Relaxed point defects in BaVN2 (P4/nmm)

Each is one defect in a periodic cell, named by the atoms that it adds and removes. Nearby atoms may have rearranged, and its site needn't be the most stable one. Unless it was free, the lattice is the bulk crystal's, which may come from another functional.

One N vacancy (Ba16N31V16, net moment 2.9 μB), relaxed in r2SCAN:
63
Lattice="0 -7.8114 7.8518 7.8935 -7.8869 -0.075 7.8935 7.8869 0.075" pbc="T T T"
Ba 6.817 -4.948 1.307
Ba 10.854 -4.956 1.375
Ba 10.854 -1.072 1.406
Ba 2.96 -0.953 1.437
Ba 6.952 -1.005 1.398
Ba 14.755 -1.005 1.398
Ba 6.996 2.939 1.382
Ba 10.854 2.956 1.434
N 8.83 -6.874 1.558
N 8.854 -3.024 1.608
N 12.853 -3.024 1.608
N 4.932 -2.918 1.596
N 4.983 1.013 1.633
N 8.949 0.957 1.585
N 12.758 0.957 1.585
N 8.881 4.969 1.671
V 4.885 -6.942 3.245
V 8.671 -6.878 3.289
V 1 -2.983 3.327
V 4.92 -2.983 3.327
V 8.857 -3.031 3.342
V 12.85 -3.031 3.342
V 8.929 0.945 3.32
V 5.142 1.009 3.364
N 6.837 -6.825 3.782
N 6.923 -10.749 3.903
N 8.953 -8.705 3.933
N 2.96 -6.804 3.934
N 4.949 -4.907 3.904
N 6.977 1.062 3.857
N 9.008 -5.045 3.951
N 12.699 -5.045 3.951
N 2.96 -2.876 4
N 6.891 -2.862 3.978
N 10.854 -2.862 3.995
N 8.878 -1.008 3.979
N 12.829 -1.008 3.979
N 4.861 -0.818 4.008
N 8.864 2.98 3.979
V 6.919 -8.766 4.523
V 6.978 -4.827 4.522
V 14.729 -4.827 4.522
V 10.854 -8.912 4.561
V 2.96 -4.83 4.581
V 10.854 -4.699 4.589
V 6.895 -0.88 4.598
V 10.854 -0.864 4.629
N 6.857 -12.755 6.174
N 6.956 -4.868 6.249
N 2.96 -8.755 6.293
N 6.922 -8.763 6.257
N 10.854 -8.837 6.298
N 2.96 -4.853 6.317
N 10.854 -4.797 6.326
N 6.892 -0.876 6.332
Ba 8.848 -10.792 6.452
Ba 4.935 -10.689 6.467
Ba 0.975 -6.791 6.471
Ba 4.945 -6.791 6.471
Ba 8.918 -6.82 6.503
Ba 12.789 -6.82 6.503
Ba 4.965 -2.906 6.527
Ba 8.879 -2.802 6.542
